Relaxed structures: C2/m Ca3V2O8(11-2) on I-42d CuInS2(103)

1 cell of Ca3V2O8(11-2) on 1 of CuInS2(103), with [1-10] along [010]; the film is strained by +0.2% and −1.9% in the plane and +1.5% along its normal. The learned potential PET-MAD placed the film on the substrate, for up to three pairs of terminations. DFT then relaxed up to 6 Å on each side of the interface, with the rest of the substrate held and the rest of the film rigid, and the same atoms of each slab alone.

The interface (21 Ca, 16 Cu, 16 In, 56 O, 32 S and 14 V atoms), relaxed in r2SCAN+rVV10:
155
Lattice="5.4971 0 0 -2.7485 9.9401 0 0 0 60.48" pbc="T T F"
S 1.48 9.697 7.512
Cu 2.813 1.105 8.297
S 1.555 6.146 8.286
Cu 0.409 8.055 8.633
In 0.388 4.387 9.314
S 1.416 2.138 9.513
In 5.398 0.118 9.609
S -1.375 8.059 10.015
Cu 2.554 6.288 10.321
S 3.955 4.421 10.853
Cu 2.846 2.458 11.318
S 4.157 0.634 11.738
In -0.02 8.569 12.021
S 1.538 6.65 12.388
In 0 4.74 12.803
S 1.374 2.693 13.098
Cu 0 0.91 13.571
S -1.534 8.935 13.954
Cu 2.748 7.02 14.338
S -1.374 5.238 14.811
In 2.748 3.19 15.106
S 4.282 1.275 15.489
In 0 9.3 15.873
S 1.374 7.253 16.168
Cu 0 5.47 16.641
S 1.215 3.555 17.024
Cu 0 1.64 17.408
S -1.374 9.798 17.881
In 2.748 7.75 18.176
S -1.215 5.835 18.559
In 2.748 3.92 18.943
S 4.123 1.873 19.238
Cu 2.748 0.09 19.711
S 1.215 8.115 20.094
Cu 0 6.2 20.478
S 1.374 4.418 20.951
In 0 2.37 21.245
S 1.534 0.455 21.629
In 2.749 8.48 22.013
S -1.374 6.433 22.308
Cu 2.748 4.65 22.781
S 3.963 2.735 23.164
Cu 2.748 0.82 23.548
S 1.374 8.978 24.021
In 0 6.93 24.315
S 1.534 5.015 24.699
In 0 3.1 25.083
S 1.374 1.053 25.378
Cu 2.748 9.21 25.85
S -1.509 7.307 26.268
Cu 2.736 5.412 26.625
S 4.11 3.614 27.073
In 2.784 1.53 27.339
S 1.546 9.551 27.77
In -0.029 7.688 28.249
S 1.372 5.631 28.468
Cu 0.003 3.833 28.886
S 1.188 1.893 29.203
Cu -2.697 9.876 29.696
S -1.369 8.114 30.3
In 2.744 6.067 30.475
S -1.142 4.223 30.836
In 2.925 2.22 30.89
S 4.173 0.237 31.475
O 1.479 6.394 32.222
O 1.729 3.156 32.488
O -1.406 6.36 33.22
Ca -0.136 8.333 33.169
O 1.887 0.648 33.51
V 2.47 6.605 33.64
Ca -0.061 4.468 33.667
V 2.233 2.279 33.873
Ca 5.141 0.574 34.04
O 3.895 2.622 34.232
O 2.173 8.213 34.166
O 1.89 5.506 34.783
O 1.105 2.807 35.042
O -0.34 7.525 35.485
O 3.528 0.31 35.714
O -0.734 4.738 36.038
O 0.644 0.214 36.12
Ca 4.826 2.397 36.662
V -0.605 6.357 36.664
V 2.202 0.49 36.77
Ca 2.184 4.489 36.832
Ca 1.869 8.401 36.799
O 2.38 2.099 37.343
O 3.414 6.63 37.503
O 0.746 6.488 37.726
O -0.219 9.351 38.026
O 5.007 1.171 38.483
O 0.923 3.948 38.755
O 3.6 3.949 38.763
O 2.275 8.447 39.25
V -0.484 4.202 39.7
Ca 2.274 6.134 39.68
V 5.014 0.124 39.809
Ca 2.265 2.163 39.755
Ca -0.492 8.131 39.829
O -0.494 5.819 40.26
O 0.929 0.379 40.748
O 3.606 0.377 40.755
O -0.479 3.156 41.027
O 2.248 4.82 41.48
O -1.836 7.598 41.752
O 0.841 7.598 41.759
O 2.264 2.156 42.246
V 2.254 7.851 42.697
Ca -0.485 9.784 42.676
Ca -0.503 1.84 42.826
V 2.254 3.773 42.806
Ca -0.494 5.812 42.751
O 2.244 9.468 43.256
O 3.666 4.028 43.744
O 0.847 4.027 43.751
O 2.259 6.806 44.024
O -0.512 8.469 44.476
O 3.65 1.307 44.748
O 0.83 1.307 44.756
O -0.496 5.806 45.243
V 2.243 1.56 45.694
Ca -0.496 3.493 45.673
Ca 2.243 9.461 45.748
Ca 2.235 5.489 45.822
V -0.505 7.423 45.802
O 2.233 3.178 46.253
O -1.912 7.676 46.748
O 0.907 7.677 46.74
O 2.248 0.515 47.02
O -0.522 2.178 47.473
O 3.785 4.959 47.705
O 1.049 5.055 47.707
O 1.94 9.503 48.321
V -0.33 5.199 48.69
Ca -0.494 9.015 48.669
V 5.037 1.169 48.82
Ca 2.319 3.287 48.774
Ca 2.258 7.069 48.752
O -0.195 6.792 49.375
O 1.144 1.216 49.451
O -0.124 4.002 49.843
O 3.847 1.665 49.961
O 2.62 5.314 50.194
O -2.081 8.505 50.462
Ca 2.213 0.773 51.427
O 0.705 8.749 51.471
O 1.984 2.974 51.674
Ca -0.376 3.045 51.826
V 2.305 4.683 51.771
Ca -0.719 6.848 51.785
V 2.409 8.964 51.816
O -0.001 0.677 52.235
O 0.941 5.386 52.439
O 3.769 4.827 52.608
O 3.013 7.953 52.97

The strained slab of C2/m Ca3V2O8(11-2) alone (21 Ca, 56 O and 14 V atoms), relaxed in r2SCAN+rVV10:
91
Lattice="5.4971 0 0 -2.7485 9.9401 0 0 0 33.6" pbc="T T F"
O 3.054 3.625 6.569
O -1.674 6.769 6.988
O 1.018 6.145 7.167
O 2.784 0.976 7.361
V 2.441 2.638 7.737
Ca -0.69 4.728 7.768
V 2.351 6.908 7.817
Ca -0.352 8.578 7.773
O 1.987 8.612 7.892
Ca 4.992 0.877 8.139
O 0.733 2.838 8.067
O 3.441 3.117 9.091
O 2.686 6.315 9.405
O -1.645 9.902 9.612
O -0.047 7.634 9.767
O 3.893 0.459 10.116
O -0.162 4.818 10.181
V 2.284 0.518 10.742
Ca 2.257 4.529 10.798
Ca 2.298 8.321 10.809
Ca -0.49 2.588 10.91
V -0.31 6.404 10.882
O 1.912 2.135 11.176
O 1.065 6.522 11.873
O -1.678 6.664 11.879
O -0.535 9.546 12.157
O 4.992 1.121 12.546
O 0.908 3.899 12.818
O 3.585 3.899 12.825
O 2.259 8.398 13.312
Ca 2.259 6.085 13.742
Ca 2.25 2.114 13.817
V -0.499 4.153 13.763
V 4.999 0.075 13.872
Ca -0.507 8.082 13.892
O -0.509 5.77 14.322
O 0.914 0.329 14.81
O 3.591 0.328 14.817
O -0.494 3.107 15.09
O 2.233 4.771 15.542
O -1.851 7.548 15.815
O 0.826 7.548 15.822
O 2.249 2.107 16.309
Ca -0.5 9.734 16.739
Ca -0.51 5.763 16.814
V 2.239 7.802 16.76
Ca 4.979 1.791 16.889
V 2.239 3.724 16.869
O 2.229 9.419 17.319
O 0.832 3.977 17.814
O 3.651 3.978 17.807
O 2.244 6.756 18.086
O -0.527 8.42 18.539
O 0.815 1.258 18.819
O 3.635 1.257 18.811
O -0.511 5.756 19.305
Ca -0.511 3.443 19.735
V 2.228 1.511 19.756
Ca 2.228 9.412 19.81
Ca 2.22 5.44 19.885
V -0.52 7.373 19.865
O 2.218 3.128 20.316
O -1.927 7.626 20.81
O 0.892 7.628 20.803
O 2.233 0.465 21.083
O -0.537 2.129 21.535
O 3.77 4.91 21.768
O 1.034 5.006 21.77
O 1.925 9.453 22.384
Ca -0.509 8.966 22.732
Ca 2.304 3.237 22.836
V -0.345 5.15 22.752
Ca 2.243 7.019 22.814
V 5.021 1.119 22.883
O -0.21 6.743 23.438
O 1.129 1.166 23.514
O -0.139 3.953 23.906
O 3.831 1.616 24.024
O 2.605 5.264 24.257
O -2.096 8.456 24.525
Ca 2.198 0.723 25.49
O 0.69 8.7 25.534
O 1.969 2.925 25.737
V 2.29 4.634 25.833
Ca -0.734 6.799 25.848
Ca -0.391 2.995 25.889
V 2.394 8.915 25.879
O -0.016 0.628 26.298
O 0.926 5.337 26.502
O 3.754 4.777 26.671
O 2.998 7.903 27.033

The interface (21 Ca, 16 Cu, 16 In, 56 O, 32 S and 14 V atoms), relaxed in r2SCAN+rVV10:
155
Lattice="5.4971 0 0 -2.7485 9.9401 0 0 0 60.48" pbc="T T F"
S 1.615 1.602 7.627
S -1.238 7.577 8.441
In -2.329 9.812 8.577
S 4.051 3.594 9.328
In 3.095 5.795 9.556
Cu 2.523 1.773 9.652
S 1.226 9.82 10.13
Cu -0.121 7.92 10.423
S 1.232 6.123 11.083
In -0.005 3.933 11.283
S 1.545 2.067 11.72
In -0.043 0.182 12.093
S -1.378 8.098 12.369
Cu 2.752 6.288 12.82
S 3.963 4.375 13.24
Cu 2.748 2.46 13.624
S 4.123 0.678 14.097
In 0 8.57 14.391
S 1.534 6.655 14.775
In 0 4.74 15.159
S 1.374 2.693 15.453
Cu 0 0.91 15.926
S -1.534 8.935 16.31
Cu 2.748 7.02 16.694
S -1.374 5.238 17.167
In 2.748 3.19 17.461
S 4.282 1.275 17.845
In 0 9.3 18.229
S 1.374 7.253 18.523
Cu 0 5.47 18.996
S 1.215 3.555 19.38
Cu 0 1.64 19.764
S -1.374 9.798 20.237
In 2.748 7.75 20.531
S -1.215 5.835 20.915
In 2.748 3.92 21.299
S 4.123 1.873 21.593
Cu 2.748 0.09 22.066
S 1.215 8.115 22.45
Cu 0 6.2 22.834
S 1.374 4.418 23.306
In 0 2.37 23.601
S 1.534 0.455 23.985
In 2.749 8.48 24.369
S -1.374 6.433 24.663
Cu 2.748 4.65 25.136
S 3.963 2.735 25.52
Cu 2.748 0.82 25.903
S 1.374 8.978 26.376
In -0.065 6.967 26.758
S 1.527 5.067 27.057
In 0.019 3.139 27.396
S 1.314 1.043 27.655
Cu 2.801 9.16 28.22
S -1.546 7.252 28.774
Cu 2.597 5.414 29.058
S 4.066 3.639 29.346
In 2.782 1.54 29.59
S 1.185 9.327 29.854
Cu 0.339 3.857 30.651
Cu 0.12 0.116 30.934
In -0.092 7.293 30.875
S 1.616 5.588 31.102
S 1.207 1.944 31.446
O -1.238 6.27 32.519
O -2.264 9.086 32.743
O 0.507 8.451 32.79
O 4.195 3.431 33.095
Ca 4.623 1.063 33.557
V -0.894 5.013 33.632
Ca 2.231 7.073 33.681
V -0.815 9.106 33.662
Ca 1.98 3.168 33.798
O 2.312 0.774 34.154
O 0.701 5.106 34.287
O 3.461 5.344 34.872
O -1.155 8.189 35.037
O 0.284 2.408 35.32
O 2.01 9.758 35.405
O 3.015 2.707 35.917
O 1.654 7.07 36.055
V 4.617 2.809 36.523
Ca 1.623 0.742 36.603
Ca 1.836 4.804 36.584
Ca -0.806 6.758 36.7
V 1.829 8.674 36.672
O -0.565 4.396 37.091
O 0.389 8.977 37.534
O -2.309 8.872 37.698
O 4.889 1.745 37.808
O 1.951 3.469 38.339
O 0.544 6.247 38.618
O 3.364 6.247 38.611
O 1.967 0.806 39.105
Ca -0.782 8.433 39.535
Ca -0.791 4.462 39.61
V 1.957 6.501 39.556
Ca 4.697 0.49 39.685
V 1.958 2.423 39.665
O 1.947 8.118 40.115
O 0.55 2.676 40.61
O 3.369 2.677 40.603
O 1.962 5.455 40.883
O -0.808 7.119 41.335
O -2.215 9.896 41.615
O 0.605 9.896 41.608
O -0.792 4.455 42.102
Ca 4.704 2.142 42.532
V 1.946 0.21 42.553
Ca 1.946 8.111 42.607
Ca 1.938 4.139 42.681
V -0.802 6.072 42.661
O 1.936 1.827 43.112
O 0.61 6.326 43.6
O 3.288 6.325 43.607
O -0.797 9.104 43.879
O 4.678 0.828 44.332
O 0.594 3.605 44.604
O 3.271 3.606 44.612
O 1.945 8.104 45.098
V -0.813 3.859 45.549
Ca 1.945 5.791 45.528
Ca 1.936 1.82 45.603
Ca -0.821 7.788 45.678
V 1.936 9.721 45.658
O -0.823 5.476 46.108
O 0.599 0.035 46.596
O 3.277 0.034 46.603
O 4.689 2.813 46.876
O 1.919 4.477 47.328
O 0.729 7.258 47.561
O -2.007 7.354 47.563
O 1.633 1.861 48.177
Ca 4.695 1.374 48.525
V 2.111 7.498 48.545
Ca -0.738 5.585 48.629
Ca -0.798 9.367 48.607
V 1.98 3.467 48.675
O 2.246 9.091 49.231
O 3.585 3.514 49.307
O 2.317 6.301 49.699
O 0.79 3.964 49.817
O -0.436 7.612 50.049
O 3.108 0.863 50.317
O 0.397 1.108 51.327
Ca -0.843 3.071 51.282
O -1.072 5.273 51.53
V -0.751 6.982 51.626
Ca 1.722 9.147 51.641
V 2.102 1.323 51.672
Ca 2.065 5.343 51.681
O 2.44 2.975 52.091
O -2.116 7.685 52.295
O 0.713 7.125 52.463
O 2.705 0.311 52.826
